Relaxed structures from a DFT study of these cases:
- an O vacancy near the interface of amorphous Al2O3 on amorphous InGa3Zn2O8
- an O vacancy with added N near the interface of amorphous Al2O3 on amorphous InGa3Zn2O8

They can include metastable forms and reference structures, such as a clean host or a free molecule. Learned potentials proposed many of the starting structures, and made any amorphous part.

A periodic cell (Al52Ga30In10NO157Zn20, charge +1), relaxed in r2SCAN:
270
Lattice="11 0 0 0 11 0 0 0 25.3497" pbc="T T T"
Ga 8.422 3.734 0.053
N 10.131 7.974 0.092
In 2.489 3.864 0.334
O 7.508 9.207 0.298
Zn 7.295 0.14 0.573
Zn 3.517 0.638 0.679
O 6.032 6.903 0.817
Ga 5.599 5.025 0.894
O 5.72 3.122 1.113
Ga 3.245 7.092 1.093
O 3.767 5.315 1.179
In 10.897 6.187 1.299
Ga 8.898 8.661 1.437
O 10.975 1.107 1.482
Zn 1.339 9.213 1.537
O 2.893 2.259 1.647
O 3.075 10.017 1.613
O 8.62 3.41 1.85
O 1.661 7.279 2.052
O 6.211 0.446 2.17
O 8.822 10.41 2.167
Zn 10.472 2.924 2.264
O 0.551 4.516 2.536
Ga 6.038 2.181 2.614
O 9.618 7.316 2.576
O 4.162 7.823 2.596
Ga 5.882 7.221 2.699
O 6.09 5.321 2.788
Ga 10.268 0.217 2.975
O 7.318 8.235 3.107
Zn 7.921 4.461 3.308
Ga 3.771 9.828 3.304
Ga 2.807 2.008 3.442
O 0.265 9.638 3.387
In 7.134 10.236 3.602
O 4.606 2.589 3.832
Zn 4.684 4.674 3.92
Zn 2.535 7.173 3.942
O 2.72 0.297 3.997
O 10.131 1.794 4.05
O 7.207 2.639 3.971
Ga 10.458 7.958 4.039
Ga 1.208 4.827 4.234
O 5.259 9.99 4.383
O 1.811 2.951 4.632
O 3.044 5.37 4.576
O 0.66 6.72 4.633
O 8.366 5.55 4.753
O 2.955 8.817 4.846
Zn 7.626 7.328 4.919
Zn 1.502 10.185 4.925
O 8.629 10.846 4.936
Ga 8.372 1.688 5.055
O 5.577 7.369 5.14
Ga 5.469 2.528 5.53
O 9.35 8.139 5.481
O 5.806 4.329 5.663
Zn 10.866 2.687 5.801
Ga 4.589 8.855 5.844
O 0.57 4.512 6.014
O 6.677 1.259 6.074
Zn 4.836 6.028 6.311
O 8.925 2.804 6.449
O 0.522 10.139 6.543
In 2.482 3.793 6.638
In 7.758 4.836 6.603
Zn 10.816 6.224 6.572
In 9.179 9.776 6.737
O 4.069 2.39 6.767
O 4.47 10.438 6.929
O 7.129 9.297 7.226
Ga 6.232 10.876 7.215
O 1.026 2.257 7.479
O 9.278 5.83 7.593
O 1.326 6.99 7.575
Zn 1.641 0.431 7.665
O 3.723 5.13 7.677
O 6.3 6.139 7.651
O 4.198 8.068 7.733
Ga 0.852 8.684 7.773
O 9.114 0.323 8.164
In 8.107 2.135 8.424
Ga 4.535 1.933 8.485
O 10.132 8.825 8.456
O 7.154 3.985 8.641
O 6.189 1.106 8.669
Zn 2.954 6.719 8.692
O 2.003 9.696 8.74
Ga 3.884 9.801 8.651
Ga 5.419 4.887 8.828
In 6.213 7.904 8.774
O 3.262 0.75 8.96
Ga 0.414 2.671 9.222
Zn 8.996 5.074 9.3
O 9.674 3.197 9.509
O 4.594 3.343 9.661
O 5.445 9.669 9.679
O 1.668 3.94 9.758
O 4.86 6.319 9.935
Ga 9.521 7.898 9.895
Ga 9.663 10.95 9.912
O 0.272 0.933 9.96
O 7.789 7.376 10.009
Zn 1.971 0.128 10.373
Zn 6.326 0.194 10.543
O 10.077 6.255 10.492
O 8.218 0.989 10.594
O 2.129 6.986 10.588
Ga 3.143 3.373 10.799
O 9.847 9.447 11.015
In 0.839 5.426 11.147
O 2.995 9.819 11.272
O 2.532 1.812 11.566
In 9.179 2.568 11.672
Zn 7.904 6.322 11.725
Ga 4.485 6.392 11.741
Ga 2.219 8.318 11.895
O 5.364 1.014 12.027
O 0.018 3.564 11.952
O 3.536 4.72 12.018
O 8.211 4.438 12.102
O 6.124 6.89 12.413
Zn 3.725 0.161 12.491
Ga 1.135 1.576 12.813
O 10.344 1.119 12.861
Ga 9.894 9.079 12.864
O 3.538 7.5 12.953
O 8.551 7.806 13.005
O 0.685 8.346 13.018
O 0.699 5.659 13.28
Ga 6.213 1.863 13.379
O 2.034 0.084 13.497
Ga 6.786 8.235 13.538
O 8.057 2.132 13.624
O 5.995 3.674 13.649
Al 0.093 4.079 13.667
Zn 4.119 4.162 13.743
Al 7.838 4.093 13.807
O 6.615 10.031 13.769
O 1.316 2.882 14.071
Al 0.768 7.066 14.284
O 9.748 10.03 14.433
Ga 9.493 0.954 14.597
O 9.585 4.07 14.58
O 7.528 5.606 14.778
Al 3.798 7.518 14.78
O 4.253 5.723 15.006
O 5.559 1.359 15.09
O 5.807 7.625 15.091
O 3.431 9.308 15.097
Al 2.074 10.498 15.139
O 2.159 6.819 15.281
O 10.399 7.294 15.333
Al 6.533 10.848 15.301
O 3.34 3.455 15.493
Al 5.92 5.8 15.621
Al 8.833 6.498 15.686
Al 1.498 2.55 15.84
O 8.125 0.382 15.909
O 10.593 1.941 15.906
Al 2.625 5.158 15.898
Al 10.008 9.008 15.944
O 2.333 0.996 16.034
O 0.737 9.694 16.027
Al 4.855 2.71 16.12
O 0.918 4.312 16.144
O 8.322 8.211 16.071
Al 9.901 3.605 16.392
O 5.886 4.133 16.465
O 5.816 9.822 16.52
Al 6.651 8.218 16.729
Al 4.147 9.374 16.738
O 8.194 2.891 16.933
O 9.062 5.209 16.921
O 4.187 7.676 17.084
O 6.762 6.374 17.185
Al 7.408 4.435 17.344
Al 8.101 1.234 17.468
O 4.421 1.957 17.614
O 2.991 10.239 17.624
O 2.763 5.339 17.653
O 1.659 2.582 17.835
Al 1.241 9.663 17.753
Al 2.788 1.065 17.894
O 10.296 9.128 18.086
Al 1.279 4.393 18.213
Al 2.987 7.018 18.182
O 1.519 7.99 18.185
O 6.668 0.647 18.323
O 10.388 3.491 18.26
O 9.489 0.84 18.495
O 0.194 5.759 18.485
O 7.002 8.555 18.45
O 1.011 0.251 18.582
Al 0.042 1.847 18.578
Al 7.362 6.854 18.924
Al 10.881 7.444 18.899
Al 9.581 5.094 18.964
O 7.627 4.756 19.089
O 9.106 6.885 19.132
Al 5.239 1.576 19.155
Al 6.525 10.076 19.337
Al 9.593 10.265 19.342
O 3.507 0.989 19.638
O 4.888 9.334 19.645
O 3.434 6.915 19.886
O 6.022 6.426 20.041
O 6.01 2.882 20.15
O 1.886 4.413 20.143
O 8.091 10.118 20.231
O 0.572 1.942 20.311
Al 1.146 0.171 20.446
Al 6.221 4.673 20.463
O 2.311 9.779 20.478
O 5.752 0.409 20.563
O 0.486 7.35 20.572
Al 3.966 10.535 20.627
Al 5.103 7.871 20.671
O 10.631 10.261 20.735
O 9.859 4.81 20.779
Al 3.038 5.552 20.909
Al 1.374 3.129 21.297
Al 1.998 8.185 21.308
O 4.483 4.667 21.443
Al 6.611 1.657 21.487
Al 0.253 5.829 21.577
O 6.481 8.517 21.642
O 8.325 2.106 21.715
Al 8.842 3.837 21.848
O 7.304 4.778 21.94
O 3.805 8.224 21.908
Al 7.776 9.6 21.904
O 1.173 0.352 22.236
O 2.776 2.466 22.222
O 2.05 6.359 22.185
O 0.605 4.188 22.465
O 4.02 10.957 22.477
Al 4.239 3.366 22.626
Al 10.894 10.09 22.57
O 7.118 0.07 22.824
O 5.731 2.426 22.826
O 1.094 8.723 22.8
O 9.286 9.147 22.768
Al 2.589 0.846 23.033
O 10.593 6.474 23.136
Al 8.748 1.567 23.437
Al 6.815 5.673 23.386
O 9.327 3.406 23.536
Al 4.255 7.855 23.522
Al 5.446 10.728 23.531
O 5.359 6.538 23.643
Al 9.439 7.659 23.748
O 10.178 0.594 23.898
O 7.825 7.024 23.932
Al 1.317 7.243 23.911
Al 10.928 4.459 24.128
O 5.33 9.097 24.192
O 4.138 3.493 24.377
O 2.064 0.722 24.688
Al 5.77 2.542 24.713
O 6.778 4.458 24.722
O 2.96 7.639 24.685
Al 6.551 7.956 24.846
O 5.195 0.808 24.917
O 7.675 1.884 24.875
O 1.238 5.611 24.911
O 0.638 3.027 25.01
Al 0.42 1.266 25.105
O 0.485 8.584 25.235
O 9.708 5.042 25.346

A periodic cell (Al52Ga30In10NO157Zn20, charge +1), relaxed in r2SCAN:
270
Lattice="11 0 0 0 11 0 0 0 25.3497" pbc="T T T"
Ga 8.581 4.065 0.055
O 7.898 9.479 0.266
O 0.073 10.12 0.357
In 2.632 3.787 0.485
Zn 7.298 0.34 0.586
Zn 3.68 0.642 0.688
Ga 5.739 5.102 0.943
O 5.947 7.136 0.863
Ga 3.7 7.207 1.021
Zn 1.62 9.332 1.032
O 5.853 3.174 1.133
Ga 9.544 9.434 1.11
O 3.918 5.355 1.208
In 0.235 6.269 1.34
O 1.905 7.494 1.603
O 3.339 9.982 1.556
O 3.108 2.21 1.7
O 0.238 1.26 1.804
O 8.901 3.717 1.804
Zn 10.727 3.084 1.867
O 9.978 7.862 2.005
O 6.167 0.422 2.179
O 0.995 4.504 2.295
O 8.903 10.769 2.273
Ga 6.04 2.171 2.629
O 4.248 7.82 2.717
O 6.214 5.369 2.807
Ga 5.967 7.25 2.995
Ga 10.377 0.432 3.207
O 7.509 8.16 3.287
Ga 3.837 9.85 3.313
Zn 8.013 4.426 3.364
Ga 2.837 1.995 3.474
In 7.226 10.196 3.526
O 0.203 9.817 3.685
O 4.642 2.612 3.85
Zn 2.562 7.241 3.752
Ga 10.464 8.107 3.813
O 7.331 2.613 3.861
Zn 4.724 4.689 3.871
O 0.651 6.688 3.896
O 2.795 0.29 4.021
Ga 1.322 4.844 4.113
O 10.097 1.855 4.373
O 5.349 9.916 4.37
O 3.11 5.473 4.544
O 1.89 3.035 4.611
O 8.447 5.508 4.835
O 2.975 8.802 4.832
Zn 1.583 10.194 5.02
O 8.537 10.809 5.039
Ga 8.317 1.676 5.128
O 5.643 7.291 5.109
Zn 7.763 7.298 5.058
O 9.617 8.005 5.484
Ga 5.359 2.525 5.584
O 5.785 4.303 5.654
O 0.514 4.688 5.84
Ga 4.623 8.803 5.802
Zn 10.678 2.916 5.906
O 6.595 1.271 6.049
Zn 4.755 6 6.288
Zn 10.624 6.303 6.534
O 8.755 2.843 6.565
In 2.383 3.851 6.62
In 7.678 4.798 6.651
In 9.197 9.728 6.71
O 0.588 10.217 6.663
O 3.951 2.395 6.772
O 4.475 10.399 6.884
O 7.121 9.225 7.179
Ga 6.242 10.833 7.164
O 1.268 7.004 7.395
O 0.916 2.43 7.479
O 6.216 6.084 7.647
O 4.187 8.006 7.637
Zn 1.5 0.567 7.697
O 3.638 5.126 7.681
O 9.186 5.811 7.661
Ga 0.864 8.691 7.787
O 9 0.278 8.148
O 10.112 8.773 8.409
Ga 4.433 1.875 8.462
In 8.008 2.111 8.499
O 6.096 1.059 8.644
Zn 2.848 6.724 8.644
Ga 3.838 9.742 8.561
O 7.074 3.977 8.76
In 6.161 7.86 8.754
O 3.119 0.69 8.854
Ga 5.332 4.854 8.853
O 2.04 9.457 8.915
Ga 0.352 2.7 9.265
Zn 8.861 5.042 9.366
O 9.604 3.17 9.552
O 4.498 3.283 9.64
O 5.372 9.629 9.635
O 0.264 0.87 9.801
O 1.617 3.944 9.793
Ga 9.47 7.866 9.846
O 4.807 6.3 9.937
Ga 9.61 10.935 9.875
O 7.734 7.374 10
Zn 1.936 0.022 10.353
Zn 6.237 0.15 10.529
O 10.004 6.24 10.507
O 8.157 0.963 10.582
O 2.068 6.946 10.56
Ga 3.082 3.338 10.82
O 9.819 9.425 10.959
In 0.769 5.414 11.154
O 2.972 9.807 11.358
O 2.467 1.751 11.533
In 9.127 2.544 11.679
Zn 7.869 6.315 11.725
Ga 4.453 6.352 11.745
Ga 2.189 8.277 11.865
O 5.316 0.985 12.035
O 10.972 3.536 11.952
O 3.527 4.671 12.027
O 8.167 4.421 12.09
O 6.087 6.872 12.411
Zn 3.68 0.142 12.553
O 10.31 1.075 12.804
Ga 1.099 1.528 12.812
Ga 9.867 9.046 12.8
O 3.488 7.451 12.946
O 8.504 7.804 12.979
O 0.643 8.299 12.986
O 0.683 5.617 13.278
Ga 6.182 1.825 13.384
O 1.98 0.061 13.545
Ga 6.743 8.224 13.529
O 8.03 2.093 13.615
O 5.976 3.64 13.642
Al 0.076 4.039 13.669
Zn 4.101 4.117 13.754
Al 7.803 4.077 13.796
O 6.573 10.018 13.777
O 1.31 2.846 14.052
Al 0.739 7.031 14.266
O 9.721 10.007 14.363
Ga 9.457 0.922 14.56
O 9.551 4.035 14.558
O 7.498 5.588 14.763
Al 3.758 7.495 14.772
O 4.221 5.699 15
O 5.537 1.336 15.105
O 5.772 7.607 15.084
O 3.377 9.274 15.113
Al 2.02 10.466 15.183
O 2.122 6.798 15.28
O 10.349 7.264 15.289
Al 6.503 10.822 15.318
O 3.323 3.418 15.498
Al 5.89 5.78 15.611
Al 8.787 6.474 15.696
O 10.563 1.9 15.84
Al 1.492 2.519 15.83
Al 9.96 8.984 15.84
O 8.113 0.331 15.907
Al 2.607 5.134 15.891
O 2.309 0.964 16.06
O 0.916 4.284 16.11
O 8.299 8.205 16.074
O 0.655 9.67 16.067
Al 4.826 2.673 16.15
Al 9.851 3.54 16.352
O 5.849 4.112 16.457
O 5.772 9.795 16.527
Al 6.614 8.195 16.735
Al 4.102 9.342 16.754
O 8.152 2.85 16.91
O 9.033 5.166 16.903
O 4.165 7.644 17.091
O 6.754 6.357 17.156
Al 7.368 4.396 17.336
Al 8.085 1.196 17.468
O 4.399 1.925 17.649
O 2.935 10.197 17.638
O 2.734 5.31 17.65
O 1.647 2.558 17.839
Al 1.169 9.627 17.808
Al 2.759 1.028 17.931
O 10.388 3.446 18.156
Al 1.23 4.367 18.159
Al 2.965 6.986 18.19
O 1.504 7.957 18.235
O 10.312 9.105 18.246
O 6.647 0.618 18.317
O 9.468 0.827 18.511
O 0.173 5.748 18.466
O 6.96 8.516 18.456
O 0.994 0.231 18.625
Al 0.031 1.829 18.609
Al 9.556 5.029 18.885
Al 7.346 6.808 18.924
Al 10.854 7.421 18.952
O 7.589 4.754 19.058
Al 5.228 1.56 19.199
O 9.091 6.827 19.159
Al 6.489 10.062 19.325
Al 9.564 10.271 19.405
O 3.481 0.952 19.678
O 4.851 9.334 19.652
O 3.458 6.881 19.883
O 6.012 6.413 20.046
O 6.043 2.867 20.151
O 1.823 4.438 20.181
O 8.039 10.061 20.232
O 0.597 1.933 20.325
Al 1.123 0.173 20.507
Al 6.225 4.657 20.497
O 5.755 0.415 20.584
O 9.954 4.518 20.556
Al 5.041 7.838 20.635
O 2.251 9.757 20.571
O 0.457 7.31 20.66
Al 3.948 10.512 20.686
O 10.559 10.37 20.82
Al 3.052 5.515 20.884
Al 1.39 3.104 21.315
O 4.46 4.594 21.392
Al 0.125 5.668 21.436
Al 1.926 8.191 21.42
Al 6.688 1.687 21.508
O 6.368 8.504 21.707
O 8.352 2.296 21.829
O 3.763 8.258 21.923
Al 7.701 9.585 21.912
Al 8.945 4.144 21.977
O 7.286 4.841 21.965
O 2.091 6.328 22.195
O 1.179 0.356 22.302
O 2.785 2.477 22.284
O 0.594 4.147 22.49
O 9.691 5.915 22.521
O 4.027 10.947 22.54
Al 4.273 3.373 22.666
O 9.222 9.115 22.716
Al 10.716 10.274 22.66
O 7.12 0.105 22.765
O 5.762 2.439 22.842
O 0.909 8.841 22.97
Al 2.594 0.855 23.101
Al 9.549 7.452 23.347
Al 6.899 5.826 23.388
O 5.312 6.384 23.439
Al 4.561 7.909 23.423
Al 8.78 1.733 23.485
Al 5.511 10.776 23.525
O 9.378 3.493 23.712
O 10.12 0.641 23.856
Al 1.85 6.733 23.927
N 0.317 7.726 23.873
O 7.901 7.165 24.063
Al 0.063 4.239 24.2
O 5.57 9.133 24.239
O 4.215 3.474 24.427
O 3.234 7.63 24.599
Al 5.85 2.562 24.731
O 2.148 0.698 24.771
O 6.924 4.686 24.812
O 1.51 5.279 24.826
O 5.305 0.821 24.934
O 7.681 1.982 24.89
Al 6.847 8.19 25.087
O 0.576 2.836 25.189
Al 0.429 0.941 25.326
O 10.011 5.336 25.272

A periodic cell (Al52Ga30In10NO157Zn20, net moment 1 μB), relaxed in r2SCAN:
270
Lattice="11 0 0 0 11 0 0 0 25.3497" pbc="T T T"
Ga 8.44 4.113 0.175
O 7.854 9.346 0.227
In 2.516 3.864 0.413
O 0.111 10.091 0.443
O 5.612 7.028 0.532
Zn 3.591 0.678 0.678
Zn 7.542 0.312 0.751
Ga 5.582 5.128 0.977
Ga 3.553 7.205 1.02
Ga 9.586 9.127 0.979
O 9.091 5.645 1.058
O 5.807 3.149 1.164
O 3.735 5.33 1.26
In 0.128 6.377 1.377
Zn 1.512 9.454 1.542
O 8.902 3.007 1.562
O 0.294 1.226 1.746
O 3.019 2.281 1.665
Zn 10.834 3.064 1.719
O 3.304 10.077 1.656
O 1.836 7.541 1.799
O 6.192 0.326 2.173
O 8.918 10.626 2.175
O 0.854 4.569 2.304
O 9.883 7.883 2.428
Ga 5.985 2.073 2.607
O 4.194 7.852 2.71
O 6.077 5.463 2.794
Zn 8.42 6.47 2.763
O 7.29 8.018 3.034
Ga 10.332 0.424 3.098
Zn 8.548 3.743 3.275
Ga 2.805 2.007 3.439
Ga 5.738 7.221 3.446
Ga 3.897 9.854 3.37
In 7.262 10.024 3.49
O 0.376 9.909 3.587
O 4.621 2.584 3.838
Zn 4.681 4.613 3.817
Zn 2.613 7.217 3.843
O 7.253 2.437 3.897
O 2.934 0.347 4.101
Ga 1.266 4.842 4.119
O 0.736 6.705 4.127
Ga 10.676 8.216 4.06
O 9.986 1.864 4.281
O 8.688 5.289 4.307
O 5.41 9.798 4.43
O 1.787 2.988 4.568
O 3.084 5.36 4.569
O 2.943 8.848 4.881
O 8.571 10.698 4.986
Zn 1.644 10.333 5.058
Ga 8.28 1.541 5.187
O 5.333 7.235 5.246
Ga 5.427 2.503 5.546
O 5.848 4.299 5.582
O 9.986 8.095 5.73
Zn 10.642 2.901 5.875
O 0.506 4.655 5.868
Ga 4.533 8.808 5.919
O 6.588 1.2 6.089
In 7.745 5.036 6.208
Zn 4.714 5.862 6.375
O 8.692 2.9 6.474
Zn 10.731 6.346 6.512
In 2.386 3.839 6.571
O 4.008 2.432 6.748
In 9.07 9.646 6.745
O 0.644 10.3 6.671
O 4.43 10.412 6.964
O 7.061 9.229 7.286
Ga 6.199 10.833 7.279
O 0.921 2.428 7.45
O 9.163 5.775 7.454
O 6.261 6.002 7.648
O 1.232 7.054 7.557
Zn 1.582 0.598 7.7
O 3.586 5.094 7.731
O 4.164 8.024 7.759
Ga 0.819 8.772 7.779
O 8.94 0.345 8.057
Ga 4.43 1.921 8.462
In 8.01 2.214 8.456
O 10.096 8.979 8.555
O 6.097 1.129 8.675
Zn 2.836 6.711 8.681
Ga 3.823 9.75 8.671
In 6.149 7.827 8.759
O 3.13 0.743 8.911
Ga 5.44 4.836 8.937
O 2.005 9.511 8.942
O 7.116 3.993 9.086
Ga 0.352 2.71 9.226
Zn 8.787 5.119 9.205
O 9.631 3.222 9.513
O 4.495 3.305 9.659
O 5.408 9.659 9.669
O 0.236 0.891 9.801
O 1.61 3.948 9.801
Ga 9.613 10.901 9.762
Ga 9.482 7.927 9.939
O 4.848 6.3 9.956
O 7.756 7.348 9.986
Zn 1.885 0.035 10.366
O 10.036 6.238 10.366
Zn 6.289 0.193 10.532
O 8.197 0.959 10.55
O 2.111 6.931 10.626
Ga 3.076 3.361 10.819
O 9.79 9.473 11.037
In 0.742 5.416 11.134
O 2.967 9.826 11.353
O 2.468 1.78 11.553
In 9.125 2.554 11.633
Zn 7.856 6.289 11.714
Ga 4.447 6.368 11.751
Ga 2.196 8.297 11.893
O 5.339 1.015 12.037
O 10.979 3.524 11.959
O 3.533 4.683 12.042
O 8.231 4.442 12.153
O 6.094 6.87 12.423
Zn 3.682 0.196 12.506
Ga 1.093 1.574 12.822
O 10.31 1.106 12.862
Ga 9.862 9.087 12.867
O 3.511 7.476 12.962
O 8.529 7.795 12.993
O 0.653 8.332 13.018
O 0.619 5.645 13.272
Ga 6.194 1.854 13.387
O 1.999 0.103 13.533
Ga 6.767 8.218 13.535
O 8.036 2.112 13.626
O 5.988 3.664 13.677
Al 0.046 4.054 13.661
Zn 4.112 4.144 13.763
Al 7.831 4.075 13.834
O 6.606 10.015 13.774
O 1.288 2.882 14.087
Al 0.734 7.048 14.277
O 9.733 10.018 14.449
Ga 9.473 0.942 14.598
O 9.566 4.031 14.615
O 7.519 5.593 14.796
Al 3.774 7.498 14.778
O 4.238 5.708 15.026
O 5.54 1.347 15.103
O 5.791 7.612 15.096
O 3.406 9.284 15.108
Al 2.058 10.487 15.154
O 2.133 6.788 15.266
O 10.381 7.276 15.35
Al 6.516 10.835 15.303
O 3.326 3.438 15.511
Al 5.908 5.791 15.63
Al 8.813 6.485 15.713
O 8.105 0.373 15.915
O 10.584 1.914 15.931
Al 1.491 2.531 15.853
Al 2.611 5.143 15.913
Al 9.998 8.992 15.952
O 0.725 9.675 16.039
O 2.333 0.979 16.057
Al 4.843 2.695 16.142
O 8.311 8.204 16.085
O 0.911 4.292 16.183
Al 9.882 3.577 16.416
O 5.87 4.123 16.481
O 5.798 9.807 16.518
Al 6.638 8.21 16.737
Al 4.135 9.351 16.742
O 9.049 5.187 16.937
O 8.171 2.871 16.961
O 4.177 7.657 17.101
O 6.755 6.369 17.186
Al 7.392 4.423 17.358
Al 8.081 1.208 17.481
O 4.422 1.946 17.642
O 2.988 10.215 17.639
O 2.744 5.327 17.669
Al 1.239 9.632 17.761
Al 2.792 1.04 17.916
O 1.656 2.555 17.852
O 10.289 9.103 18.096
Al 1.247 4.373 18.201
Al 2.985 6.999 18.207
O 1.509 7.957 18.181
O 6.653 0.61 18.335
O 10.378 3.461 18.27
O 9.475 0.814 18.501
O 0.162 5.733 18.517
O 6.982 8.546 18.458
O 1.001 0.211 18.587
Al 0.037 1.81 18.566
Al 7.344 6.844 18.937
Al 10.868 7.426 18.909
Al 9.544 5.067 18.994
O 7.614 4.771 19.091
Al 5.253 1.549 19.181
O 9.091 6.877 19.154
Al 9.592 10.24 19.348
Al 6.511 10.053 19.371
O 3.526 0.956 19.662
O 4.874 9.332 19.681
O 3.44 6.892 19.91
O 6 6.416 20.038
O 6.091 2.88 20.118
O 1.842 4.406 20.139
O 8.091 10.1 20.232
O 0.583 1.883 20.291
Al 1.126 0.13 20.465
Al 6.215 4.681 20.487
O 2.282 9.751 20.495
O 5.803 0.434 20.618
O 0.493 7.34 20.574
Al 5.054 7.835 20.706
Al 3.946 10.5 20.677
O 9.818 4.764 20.792
O 10.608 10.246 20.758
Al 3.035 5.517 20.909
Al 1.437 3.041 21.236
O 4.442 4.534 21.321
Al 1.961 8.182 21.376
Al 6.633 1.769 21.476
Al 0.254 5.745 21.485
O 6.456 8.5 21.609
O 3.754 8.269 21.936
Al 7.764 9.535 21.878
O 8.343 2.209 21.973
O 7.284 4.812 21.979
Al 8.856 3.954 22.059
O 2.8 2.435 22.232
O 2.002 6.279 22.183
O 1.184 0.313 22.26
O 0.581 4.018 22.385
O 4.03 10.94 22.498
Al 10.854 10.092 22.608
Al 4.24 3.378 22.658
O 9.26 9.085 22.721
O 5.74 2.457 22.834
O 7.179 0.002 22.861
O 1.013 8.68 22.88
O 10.507 6.336 22.994
Al 2.595 0.829 23.07
O 5.151 6.329 23.195
Al 6.718 5.739 23.397
Al 8.509 1.178 23.47
Al 4.285 7.775 23.522
Al 9.434 7.571 23.622
Al 5.452 10.715 23.561
O 10.101 0.509 23.839
O 9.325 4.013 23.832
Al 1.191 7.118 23.887
Al 0.094 4.222 24.026
O 7.754 7.079 23.979
O 5.418 9.051 24.174
O 4.134 3.495 24.409
O 2.902 7.556 24.61
O 2.107 0.714 24.72
O 7.615 1.839 24.832
Al 5.81 2.55 24.751
O 6.744 4.572 24.795
O 5.169 0.837 24.881
O 1.104 5.446 24.872
Al 6.695 8.139 25.046
O 0.556 2.865 25.093
N 10.553 7.801 25.096
Al 0.402 0.862 25.276
